Relaxed structures from a DFT study of atomic Cl adsorbed on bare IrO2(110)

They can include metastable forms and reference structures, such as a clean host or a free molecule. Learned potentials proposed many of the starting structures, and made any amorphous part.

A slab (1 Cl, 36 Ir and 72 O atoms), relaxed in r2SCAN+rVV10 with the first 36 atoms held:
109
Lattice="11.395 0 0 -4.3741 10.5221 0 0 0 26" pbc="T T F"
O 0 0 5
O 8.767 1.754 5
O 6.139 3.507 5
O 3.51 5.261 5
O 0.882 7.015 5
O -1.746 8.768 5
O 2.398 0.747 6.21
Ir 4.383 0.877 6.21
Ir 10.081 0.877 6.21
O 6.369 1.006 6.21
O -0.23 2.501 6.21
Ir 1.755 2.631 6.21
Ir 7.453 2.631 6.21
O 3.741 2.76 6.21
O 8.537 4.255 6.21
Ir -0.873 4.384 6.21
Ir 4.824 4.384 6.21
O 1.113 4.513 6.21
O 5.908 6.008 6.21
Ir 2.196 6.138 6.21
Ir 7.894 6.138 6.21
O -1.516 6.267 6.21
O 3.28 7.762 6.21
Ir -0.432 7.891 6.21
Ir 5.266 7.891 6.21
O 7.251 8.021 6.21
O 0.652 9.516 6.21
Ir -3.06 9.645 6.21
Ir 2.638 9.645 6.21
O 4.623 9.774 6.21
O 0 0 7.419
O 8.767 1.754 7.419
O 6.139 3.507 7.419
O 3.51 5.261 7.419
O 0.882 7.015 7.419
O -1.746 8.768 7.419
O 4.254 0.684 8.126
O 1.626 2.434 8.125
O -0.972 4.245 8.13
O 7.756 5.933 8.121
O 5.175 7.747 8.13
O 2.506 9.451 8.125
O 6.749 1.575 9.288
Ir 3.036 1.704 9.343
O 4.12 3.329 9.287
Ir 0.409 3.457 9.341
O 1.493 5.082 9.293
Ir 9.163 5.217 9.344
O -1.144 6.838 9.293
Ir 6.556 6.957 9.344
O 7.635 8.584 9.293
Ir 3.917 8.72 9.341
O 5.002 10.345 9.293
Ir 1.29 10.473 9.343
O 1.951 0.079 9.439
Ir 8.733 1.702 9.369
O -0.676 1.832 9.433
Ir 6.104 3.455 9.365
O 8.091 3.583 9.418
Ir 3.476 5.21 9.369
O 5.459 5.339 9.418
Ir 0.847 6.963 9.371
O 2.833 7.094 9.432
Ir -1.779 8.719 9.369
O 0.205 8.847 9.439
Ir 6.986 10.47 9.371
O 4.452 0.98 10.562
O 1.814 2.722 10.559
O -0.815 4.472 10.557
O 7.874 6.108 10.564
O 5.323 7.978 10.557
O 2.699 9.735 10.559
O 8.691 1.641 11.323
O 6.061 3.393 11.318
O 3.434 5.148 11.323
O 0.809 6.902 11.324
O -1.821 8.656 11.32
O 6.944 10.412 11.324
O 2.32 0.636 12.526
Ir 4.303 0.758 12.467
O -0.313 2.392 12.529
Ir 1.671 2.514 12.464
O 8.461 4.135 12.487
Ir -0.96 4.271 12.458
O 5.825 5.893 12.486
O 3.21 7.645 12.528
Ir 5.193 7.769 12.458
O 0.578 9.402 12.525
Ir 2.562 9.523 12.464
Ir 10.001 0.759 12.557
O 6.293 0.886 12.593
Ir 7.373 2.515 12.552
O 3.658 2.645 12.593
Ir 4.747 4.267 12.551
O 1.025 4.4 12.6
Ir 2.117 6.019 12.557
Ir 7.817 6.024 12.553
O -1.591 6.155 12.555
Ir -0.51 7.775 12.552
O 7.175 7.91 12.553
Ir -3.139 9.529 12.552
O 4.55 9.651 12.6
O 8.694 1.652 13.713
O 6.051 3.377 13.703
O 3.443 5.156 13.713
O 0.821 6.928 13.713
O -1.797 8.693 13.705
O 6.963 10.432 13.713
Cl 7.772 5.964 14.813

A slab (1 Cl, 36 Ir and 72 O atoms), relaxed in rev-vdW-DF2 with the first 36 atoms held:
109
Lattice="11.4679 0 0 -4.4021 10.5894 0 0 0 26.1664" pbc="T T F"
O 0 0 5.032
O 8.823 1.765 5.032
O 6.178 3.529 5.032
O 3.533 5.295 5.032
O 0.888 7.06 5.032
O -1.757 8.824 5.032
O 2.413 0.752 6.25
Ir 4.411 0.883 6.25
Ir 10.146 0.883 6.25
O 6.41 1.012 6.25
O -0.232 2.517 6.25
Ir 1.766 2.648 6.25
Ir 7.501 2.648 6.25
O 3.765 2.778 6.25
O 8.592 4.282 6.25
Ir -0.879 4.412 6.25
Ir 4.855 4.412 6.25
O 1.12 4.542 6.25
O 5.946 6.046 6.25
Ir 2.21 6.177 6.25
Ir 7.944 6.177 6.25
O -1.526 6.307 6.25
O 3.301 7.812 6.25
Ir -0.435 7.941 6.25
Ir 5.3 7.941 6.25
O 7.297 8.072 6.25
O 0.656 9.577 6.25
Ir -3.08 9.707 6.25
Ir 2.655 9.707 6.25
O 4.653 9.837 6.25
O 0 0 7.467
O 8.823 1.765 7.467
O 6.178 3.529 7.467
O 3.533 5.295 7.467
O 0.888 7.06 7.467
O -1.757 8.824 7.467
O 4.253 0.645 8.191
O 1.607 2.407 8.19
O -1.025 4.206 8.197
O 7.776 5.925 8.191
O 5.165 7.727 8.197
O 2.494 9.468 8.19
O 6.774 1.558 9.329
O 4.128 3.323 9.329
O 1.484 5.088 9.334
O -1.169 6.853 9.335
O 7.665 8.611 9.335
O 5.016 10.383 9.333
Ir 3.038 1.687 9.409
Ir 8.771 1.686 9.431
Ir 0.393 3.45 9.408
Ir 6.125 3.45 9.428
Ir 3.48 5.216 9.431
Ir 9.206 5.222 9.413
Ir 0.834 6.98 9.434
Ir 6.578 6.975 9.413
Ir -1.809 8.747 9.431
Ir 3.923 8.747 9.408
Ir 1.28 10.512 9.409
Ir 7.013 10.509 9.434
O 1.945 0.051 9.525
O -0.699 1.815 9.521
O 8.123 3.577 9.505
O 5.475 5.344 9.505
O 2.832 7.111 9.521
O 0.188 8.875 9.525
O 4.467 0.966 10.633
O 1.816 2.723 10.631
O -0.827 4.484 10.628
O 7.911 6.126 10.647
O 5.345 8.016 10.628
O 2.705 9.782 10.631
O 8.716 1.601 11.399
O 6.068 3.365 11.394
O 3.423 5.133 11.399
O 0.784 6.9 11.4
O -1.863 8.666 11.396
O 6.959 10.432 11.4
Ir -0.998 4.242 12.549
Ir 5.188 7.766 12.549
O 2.305 0.592 12.636
Ir 4.296 0.709 12.562
Ir 10.03 0.71 12.643
O -0.345 2.357 12.637
Ir 1.647 2.475 12.559
Ir 7.385 2.476 12.636
O 8.486 4.109 12.581
Ir 4.742 4.24 12.636
O 5.827 5.883 12.581
Ir 2.095 6.004 12.643
Ir 7.832 6.009 12.646
O 3.197 7.646 12.637
Ir -0.547 7.772 12.637
O 0.55 9.415 12.636
Ir -3.193 9.537 12.637
Ir 2.542 9.531 12.559
O 6.295 0.834 12.7
O 3.644 2.603 12.7
O 0.995 4.369 12.707
O -1.635 6.135 12.654
O 7.182 7.905 12.654
O 4.54 9.655 12.707
O 8.714 1.608 13.805
O 6.057 3.348 13.795
O 3.43 5.134 13.805
O 0.79 6.918 13.806
O -1.846 8.691 13.798
O 6.973 10.445 13.806
Cl 7.787 5.941 14.916

A slab (1 Cl, 36 Ir and 72 O atoms), relaxed in vdW-DF2 with the first 36 atoms held:
109
Lattice="11.7722 0 0 -4.5189 10.8703 0 0 0 26.8606" pbc="T T F"
O 0 0 5.165
O 9.057 1.812 5.165
O 6.342 3.623 5.165
O 3.626 5.435 5.165
O 0.911 7.247 5.165
O -1.804 9.058 5.165
O 2.477 0.772 6.416
Ir 4.528 0.906 6.416
Ir 10.415 0.906 6.416
O 6.58 1.039 6.416
O -0.238 2.584 6.416
Ir 1.813 2.718 6.416
Ir 7.7 2.718 6.416
O 3.865 2.851 6.416
O 8.82 4.396 6.416
Ir -0.902 4.529 6.416
Ir 4.984 4.529 6.416
O 1.15 4.662 6.416
O 6.104 6.207 6.416
Ir 2.269 6.341 6.416
Ir 8.155 6.341 6.416
O -1.566 6.474 6.416
O 3.389 8.019 6.416
Ir -0.446 8.152 6.416
Ir 5.44 8.152 6.416
O 7.491 8.287 6.416
O 0.674 9.831 6.416
Ir -3.161 9.964 6.416
Ir 2.725 9.964 6.416
O 4.776 10.098 6.416
O 0 0 7.665
O 9.057 1.812 7.665
O 6.342 3.623 7.665
O 3.626 5.435 7.665
O 0.911 7.247 7.665
O -1.804 9.058 7.665
O 4.395 0.705 8.416
O 1.678 2.514 8.415
O -1.025 4.358 8.422
O 8.012 6.127 8.417
O 5.329 7.972 8.422
O 2.589 9.762 8.415
O 6.968 1.619 9.604
O 4.252 3.432 9.604
O 1.538 5.243 9.607
O -1.186 7.057 9.61
O 7.883 8.861 9.609
O 5.163 10.679 9.607
Ir 3.133 1.755 9.669
Ir 9.019 1.754 9.687
Ir 0.418 3.564 9.667
Ir 6.303 3.564 9.684
O 8.354 3.697 9.747
Ir 3.588 5.377 9.687
Ir 9.464 5.385 9.675
O 5.637 5.51 9.747
Ir 0.872 7.188 9.69
Ir 6.77 7.183 9.675
Ir -1.841 9.002 9.687
Ir 4.043 9.002 9.667
Ir 1.329 10.813 9.669
Ir 7.214 10.811 9.689
O 2.013 0.076 9.764
O -0.701 1.888 9.759
O 2.924 7.324 9.759
O 0.21 9.135 9.764
O 4.586 0.991 10.93
O 1.864 2.796 10.928
O -0.849 4.603 10.924
O 8.133 6.307 10.943
O 5.488 8.23 10.925
O 2.778 10.041 10.928
O 8.979 1.691 11.709
O 6.259 3.499 11.704
O 3.545 5.316 11.709
O 0.836 7.13 11.711
O -1.88 8.944 11.706
O 7.175 10.756 11.711
Ir 4.444 0.779 12.917
Ir 1.726 2.592 12.913
O 8.746 4.267 12.947
Ir -0.99 4.405 12.901
O 6.014 6.09 12.947
Ir 5.359 8.024 12.901
Ir 2.643 9.835 12.913
O 2.399 0.657 13.003
Ir 10.33 0.779 12.996
O -0.32 2.47 13.003
Ir 7.616 2.592 12.989
Ir 4.901 4.404 12.989
Ir 2.185 6.214 12.996
Ir 8.074 6.219 13.004
O -1.643 6.349 13.002
O 3.316 7.9 13.003
Ir -0.528 8.028 12.99
O 7.405 8.166 13.002
O 0.598 9.714 13.003
Ir -3.244 9.84 12.99
O 6.496 0.908 13.056
O 3.775 2.723 13.056
O 1.056 4.535 13.06
O 4.694 9.963 13.06
O 8.978 1.699 14.181
O 6.253 3.489 14.171
O 3.553 5.319 14.181
O 0.841 7.146 14.181
O -1.866 8.965 14.173
O 7.188 10.767 14.181
Cl 8.041 6.17 15.331

A slab (1 Cl, 36 Ir and 72 O atoms), relaxed in RPBE with the first 36 atoms held:
109
Lattice="11.5876 0 0 -4.448 10.6999 0 0 0 26.4394" pbc="T T F"
O 0 0 5.085
O 8.915 1.784 5.085
O 6.243 3.566 5.085
O 3.569 5.35 5.085
O 0.897 7.134 5.085
O -1.776 8.916 5.085
O 2.438 0.76 6.315
Ir 4.457 0.892 6.315
Ir 10.251 0.892 6.315
O 6.477 1.023 6.315
O -0.234 2.543 6.315
Ir 1.785 2.675 6.315
Ir 7.579 2.675 6.315
O 3.804 2.807 6.315
O 8.681 4.327 6.315
Ir -0.888 4.458 6.315
Ir 4.905 4.458 6.315
O 1.132 4.589 6.315
O 6.008 6.109 6.315
Ir 2.233 6.242 6.315
Ir 8.027 6.242 6.315
O -1.542 6.373 6.315
O 3.335 7.893 6.315
Ir -0.439 8.024 6.315
Ir 5.355 8.024 6.315
O 7.373 8.157 6.315
O 0.663 9.677 6.315
Ir -3.112 9.808 6.315
Ir 2.683 9.808 6.315
O 4.701 9.939 6.315
O 0 0 7.544
O 8.915 1.784 7.544
O 6.243 3.566 7.544
O 3.569 5.35 7.544
O 0.897 7.134 7.544
O -1.776 8.916 7.544
O 4.341 0.717 8.278
O 1.665 2.496 8.277
O -0.989 4.322 8.285
O 7.897 6.046 8.282
O 5.268 7.879 8.285
O 2.563 9.629 8.277
O 6.871 1.613 9.469
Ir 3.095 1.745 9.512
Ir 8.889 1.743 9.538
O 4.197 3.397 9.469
Ir 0.423 3.526 9.511
Ir 6.215 3.526 9.535
O 1.526 5.18 9.472
Ir 3.543 5.31 9.538
Ir 9.325 5.319 9.522
O -1.155 6.965 9.476
Ir 0.87 7.093 9.54
Ir 6.677 7.086 9.522
O 7.772 8.74 9.475
Ir -1.801 8.878 9.539
Ir 3.991 8.877 9.511
O 5.095 10.531 9.472
Ir 1.32 10.661 9.512
Ir 7.113 10.659 9.54
O 1.992 0.091 9.596
O -0.681 1.874 9.592
O 8.234 3.654 9.584
O 5.559 5.439 9.584
O 2.889 7.224 9.592
O 0.217 9.008 9.596
O 4.522 0.988 10.754
O 1.84 2.76 10.751
O -0.83 4.542 10.75
O 8.014 6.221 10.776
O 5.41 8.11 10.75
O 2.74 9.891 10.751
O 8.861 1.7 11.534
O 6.186 3.481 11.53
O 3.514 5.268 11.534
O 0.848 7.055 11.535
O -1.826 8.84 11.531
O 7.087 10.624 11.535
Ir 4.398 0.802 12.704
Ir 1.721 2.588 12.7
Ir -0.952 4.373 12.692
Ir 5.301 7.933 12.692
Ir 2.627 9.716 12.7
O 2.387 0.686 12.806
Ir 10.192 0.803 12.797
O -0.291 2.471 12.809
Ir 7.52 2.587 12.79
O 8.633 4.238 12.768
Ir 4.848 4.37 12.79
O 5.945 6.032 12.768
Ir 2.175 6.153 12.797
Ir 7.971 6.157 12.818
O -1.595 6.283 12.809
O 3.291 7.813 12.809
Ir -0.496 7.939 12.791
O 7.311 8.072 12.809
O 0.615 9.6 12.806
Ir -3.169 9.723 12.791
O 6.416 0.925 12.852
O 3.737 2.713 12.852
O 1.06 4.498 12.858
O 4.644 9.838 12.858
O 8.857 1.7 13.964
O 6.172 3.46 13.954
O 3.515 5.264 13.964
O 0.853 7.071 13.964
O -1.808 8.867 13.955
O 7.1 10.635 13.964
Cl 7.951 6.127 15.11

A slab (36 Ir and 72 O atoms), relaxed in rev-vdW-DF2 with the first 36 atoms held:
108
Lattice="11.4679 0 0 -4.4021 10.5894 0 0 0 26.1664" pbc="T T F"
O 0 0 5.032
O 8.823 1.765 5.032
O 6.178 3.529 5.032
O 3.533 5.295 5.032
O 0.888 7.06 5.032
O -1.757 8.824 5.032
O 2.413 0.752 6.25
Ir 4.411 0.883 6.25
Ir 10.146 0.883 6.25
O 6.41 1.012 6.25
O -0.232 2.517 6.25
Ir 1.766 2.648 6.25
Ir 7.501 2.648 6.25
O 3.765 2.778 6.25
O 8.592 4.282 6.25
Ir -0.879 4.412 6.25
Ir 4.855 4.412 6.25
O 1.12 4.542 6.25
O 5.946 6.046 6.25
Ir 2.21 6.177 6.25
Ir 7.944 6.177 6.25
O -1.526 6.307 6.25
O 3.301 7.812 6.25
Ir -0.435 7.941 6.25
Ir 5.3 7.941 6.25
O 7.297 8.072 6.25
O 0.656 9.577 6.25
Ir -3.08 9.707 6.25
Ir 2.655 9.707 6.25
O 4.653 9.837 6.25
O 0 0 7.467
O 8.823 1.765 7.467
O 6.178 3.529 7.467
O 3.533 5.295 7.467
O 0.888 7.06 7.467
O -1.757 8.824 7.467
O 4.252 0.643 8.19
O 1.607 2.408 8.19
O -1.038 4.173 8.19
O 7.785 5.938 8.19
O 5.14 7.703 8.19
O 2.495 9.468 8.19
O 6.774 1.558 9.325
O 4.129 3.323 9.325
O 1.484 5.088 9.325
O -1.161 6.853 9.325
O 7.661 8.618 9.325
O 5.017 10.383 9.325
Ir 3.037 1.687 9.408
Ir 8.77 1.685 9.432
Ir 0.392 3.452 9.408
Ir 6.125 3.45 9.432
Ir 3.48 5.215 9.432
Ir 9.215 5.217 9.408
Ir 0.835 6.98 9.432
Ir 6.57 6.981 9.408
Ir -1.81 8.745 9.432
Ir 3.925 8.746 9.408
Ir 1.28 10.511 9.408
Ir 7.013 10.51 9.432
O 1.945 0.05 9.528
O -0.7 1.815 9.528
O 8.123 3.58 9.528
O 5.478 5.345 9.528
O 2.833 7.11 9.528
O 0.188 8.875 9.528
O 4.463 0.96 10.631
O 1.818 2.725 10.631
O -0.827 4.49 10.631
O 7.996 6.255 10.631
O 5.351 8.02 10.631
O 2.706 9.784 10.631
O 8.708 1.593 11.399
O 6.063 3.358 11.399
O 3.418 5.123 11.399
O 0.773 6.888 11.399
O -1.872 8.653 11.399
O 6.951 10.418 11.399
O 2.293 0.573 12.633
Ir 4.284 0.691 12.555
Ir 10.018 0.692 12.64
O -0.352 2.337 12.633
Ir 1.639 2.456 12.555
Ir 7.373 2.457 12.64
O 8.471 4.102 12.633
Ir -1.006 4.221 12.555
Ir 4.728 4.222 12.64
O 5.826 5.867 12.633
Ir 2.083 5.987 12.64
Ir 7.816 5.986 12.555
O 3.181 7.632 12.633
Ir -0.562 7.752 12.64
Ir 5.171 7.751 12.555
O 0.536 9.397 12.633
Ir -3.207 9.517 12.64
Ir 2.526 9.516 12.555
O 6.28 0.818 12.706
O 3.635 2.583 12.706
O 0.99 4.348 12.706
O -1.655 6.113 12.706
O 7.168 7.878 12.706
O 4.523 9.643 12.706
O 8.71 1.595 13.807
O 6.065 3.36 13.807
O 3.42 5.125 13.807
O 0.775 6.89 13.807
O -1.87 8.655 13.807
O 6.953 10.42 13.807

A slab (36 Ir and 72 O atoms), relaxed in vdW-DF2 with the first 36 atoms held:
108
Lattice="11.7722 0 0 -4.5189 10.8703 0 0 0 26.8606" pbc="T T F"
O 0 0 5.165
O 9.057 1.812 5.165
O 6.342 3.623 5.165
O 3.626 5.435 5.165
O 0.911 7.247 5.165
O -1.804 9.058 5.165
O 2.477 0.772 6.416
Ir 4.528 0.906 6.416
Ir 10.415 0.906 6.416
O 6.58 1.039 6.416
O -0.238 2.584 6.416
Ir 1.813 2.718 6.416
Ir 7.7 2.718 6.416
O 3.865 2.851 6.416
O 8.82 4.396 6.416
Ir -0.902 4.529 6.416
Ir 4.984 4.529 6.416
O 1.15 4.662 6.416
O 6.104 6.207 6.416
Ir 2.269 6.341 6.416
Ir 8.155 6.341 6.416
O -1.566 6.474 6.416
O 3.389 8.019 6.416
Ir -0.446 8.152 6.416
Ir 5.44 8.152 6.416
O 7.491 8.287 6.416
O 0.674 9.831 6.416
Ir -3.161 9.964 6.416
Ir 2.725 9.964 6.416
O 4.776 10.098 6.416
O 0 0 7.665
O 9.057 1.812 7.665
O 6.342 3.623 7.665
O 3.626 5.435 7.665
O 0.911 7.247 7.665
O -1.804 9.058 7.665
O 4.388 0.695 8.415
O 1.672 2.506 8.415
O -1.043 4.318 8.415
O 8.014 6.13 8.415
O 5.299 7.942 8.415
O 2.584 9.754 8.415
O 6.963 1.614 9.601
O 4.247 3.425 9.601
O 1.532 5.237 9.601
O -1.183 7.049 9.602
O 7.874 8.861 9.601
O 5.159 10.672 9.601
Ir 3.128 1.748 9.668
Ir 9.014 1.747 9.689
Ir 0.413 3.56 9.668
Ir 6.298 3.559 9.689
Ir 3.583 5.37 9.689
Ir 9.47 5.372 9.668
Ir 0.868 7.182 9.689
Ir 6.755 7.183 9.668
Ir -1.847 8.994 9.689
Ir 4.04 8.995 9.668
Ir 1.325 10.807 9.668
Ir 7.21 10.806 9.689
O 2.009 0.07 9.765
O -0.707 1.882 9.766
O 8.35 3.693 9.765
O 5.635 5.505 9.766
O 2.92 7.317 9.765
O 0.205 9.129 9.766
O 4.58 0.984 10.927
O 1.865 2.795 10.928
O -0.85 4.607 10.928
O 8.207 6.419 10.928
O 5.492 8.23 10.927
O 2.776 10.042 10.927
O 8.965 1.674 11.711
O 6.25 3.486 11.711
O 3.534 5.298 11.711
O 0.819 7.109 11.711
O -1.896 8.921 11.711
O 7.161 10.732 11.711
Ir 4.428 0.756 12.91
Ir 1.713 2.568 12.911
Ir -1.002 4.379 12.911
Ir 8.055 6.191 12.911
Ir 5.34 8.003 12.911
Ir 2.624 9.815 12.911
O 2.384 0.634 12.998
Ir 10.315 0.757 12.995
O -0.331 2.445 12.999
Ir 7.599 2.568 12.995
O 8.726 4.257 12.999
Ir 4.884 4.38 12.995
O 6.011 6.069 12.999
Ir 2.169 6.192 12.995
O 3.296 7.881 12.998
Ir -0.546 8.004 12.995
O 0.581 9.692 12.998
Ir -3.261 9.815 12.995
O 6.477 0.886 13.065
O 3.762 2.698 13.065
O 1.046 4.509 13.065
O -1.669 6.321 13.065
O 7.388 8.133 13.065
O 4.673 9.944 13.065
O 8.97 1.682 14.184
O 6.255 3.494 14.184
O 3.54 5.306 14.184
O 0.825 7.118 14.184
O -1.89 8.93 14.184
O 7.167 10.741 14.184

A slab (36 Ir and 72 O atoms), relaxed in RPBE with the first 36 atoms held:
108
Lattice="11.5876 0 0 -4.448 10.6999 0 0 0 26.4394" pbc="T T F"
O 0 0 5.085
O 8.915 1.784 5.085
O 6.243 3.566 5.085
O 3.569 5.35 5.085
O 0.897 7.134 5.085
O -1.776 8.916 5.085
O 2.438 0.76 6.315
Ir 4.457 0.892 6.315
Ir 10.251 0.892 6.315
O 6.477 1.023 6.315
O -0.234 2.543 6.315
Ir 1.785 2.675 6.315
Ir 7.579 2.675 6.315
O 3.804 2.807 6.315
O 8.681 4.327 6.315
Ir -0.888 4.458 6.315
Ir 4.905 4.458 6.315
O 1.132 4.589 6.315
O 6.008 6.109 6.315
Ir 2.233 6.242 6.315
Ir 8.027 6.242 6.315
O -1.542 6.373 6.315
O 3.335 7.893 6.315
Ir -0.439 8.024 6.315
Ir 5.355 8.024 6.315
O 7.373 8.157 6.315
O 0.663 9.677 6.315
Ir -3.112 9.808 6.315
Ir 2.683 9.808 6.315
O 4.701 9.939 6.315
O 0 0 7.544
O 8.915 1.784 7.544
O 6.243 3.566 7.544
O 3.569 5.35 7.544
O 0.897 7.134 7.544
O -1.776 8.916 7.544
O 4.336 0.71 8.278
O 1.663 2.492 8.278
O -1.01 4.276 8.278
O 7.905 6.059 8.278
O 5.233 7.842 8.278
O 2.56 9.626 8.278
O 6.868 1.61 9.467
Ir 3.092 1.74 9.513
Ir 8.885 1.739 9.54
O 4.195 3.393 9.467
Ir 0.42 3.524 9.513
Ir 6.213 3.522 9.54
O 1.522 5.176 9.467
Ir 3.54 5.306 9.54
Ir 9.335 5.307 9.513
O -1.15 6.96 9.467
Ir 0.867 7.089 9.54
Ir 6.662 7.09 9.513
O 7.765 8.743 9.467
Ir -1.805 8.872 9.54
Ir 3.99 8.873 9.513
O 5.092 10.526 9.467
Ir 1.317 10.657 9.513
Ir 7.11 10.656 9.54
O 1.989 0.087 9.6
O -0.683 1.87 9.6
O 8.232 3.653 9.6
O 5.559 5.437 9.601
O 2.886 7.22 9.6
O 0.213 9.003 9.601
O 4.516 0.98 10.754
O 1.844 2.763 10.754
O -0.829 4.547 10.754
O 8.086 6.33 10.754
O 5.413 8.113 10.754
O 2.741 9.897 10.754
O 8.851 1.688 11.537
O 6.178 3.471 11.537
O 3.505 5.254 11.537
O 0.833 7.038 11.537
O -1.84 8.821 11.537
O 7.075 10.604 11.537
Ir 4.385 0.784 12.701
Ir 1.713 2.568 12.701
Ir -0.96 4.351 12.701
Ir 7.955 6.134 12.701
Ir 5.283 7.918 12.701
Ir 2.61 9.701 12.701
O 2.375 0.666 12.807
Ir 10.18 0.786 12.797
O -0.297 2.449 12.807
Ir 7.507 2.569 12.797
O 8.618 4.233 12.807
Ir 4.835 4.352 12.797
O 5.945 6.016 12.807
Ir 2.162 6.136 12.797
O 3.272 7.799 12.807
Ir -0.51 7.919 12.797
O 0.6 9.583 12.807
Ir -3.183 9.702 12.797
O 6.4 0.91 12.865
O 3.728 2.693 12.865
O 1.055 4.476 12.865
O -1.618 6.26 12.865
O 7.297 8.043 12.865
O 4.625 9.826 12.865
O 8.855 1.694 13.969
O 6.183 3.478 13.969
O 3.51 5.261 13.969
O 0.837 7.044 13.97
O -1.835 8.828 13.97
O 7.08 10.611 13.97
